Computed properties of HgInAt4 (I-4)

This crystal was modelled from AgInAt4 (I-4; itself a constructed crystal) by replacing Ag by Hg.

Method
The geometry is from r2SCAN (our DFT code, 620 eV cutoff) under symmetry constraints. Values from PBEsol (our DFT code) and the machine-learned potential PET-MAD-S 1.6 follow a separate relaxation.

Computing times, on virtual CPUs of a shared AMD EPYC server
Method | k-points | One run
r2SCAN (our DFT code) | 7×7×7 | 2.1 min on 2 CPUs
PBEsol (our DFT code) | 7×7×7 | 2.5 min on 1 CPU
MGGAC (VASP) | 7×7×7 | not given
r2SCAN+SOC (our DFT code) | 7×7×7 | 3.2 min on 6 CPUs
HSE06 (VASP) | 6×6×6 | not given
PET-MAD-S 1.6 | n/a | under 1 s on 1 CPU
One run is the wall time to compute the 6-atom cell from scratch, at fixed geometry with those k-points, plus any analysis of its bands, orbitals and charges, which differs between methods. HSE06 (VASP) takes its exact exchange from every second k-point along each axis.

Spin-orbit coupling splits the 6p bands of At by 2 eV or more, so the gaps, masses and densities of states of a method without it are rough. The density of states is a broadened average over interpolated bands, and can be 20% or more from the value at the Fermi level itself.

Structure
The crystal is tetragonal, I-4 (No. 82), with a = 6.569 Å, c = 13.292 Å. Its sites are Hg 2a (0, 0, 0); In 2d (1/2, 0, 1/4); At 8g (0.213, 0.274, 0.3739).

Properties
Property | Method and value
Formation energy (eV/atom) | r2SCAN gives −0.544, PBEsol gives −0.364, PET-MAD-S 1.6 gives −0.435
Volume per atom (Å³) | r2SCAN gives 47.80, PBEsol gives 44.32, PET-MAD-S 1.6 gives 45.08
Bulk modulus (GPa) | PET-MAD-S 1.6 gives 10
Density of states at E_F (states/eV per atom) | r2SCAN gives 0.49, PBEsol gives 0.40
Highest phonon at Γ (cm⁻¹) | r2SCAN gives 110, PBEsol gives 112, PET-MAD-S 1.6 gives 105

It has no band gap in r2SCAN, and the states at the Fermi level are mainly At p and In s. It has none in HSE06 either.

Stability
At 0 K, r2SCAN finds a vibration that is very soft or unstable.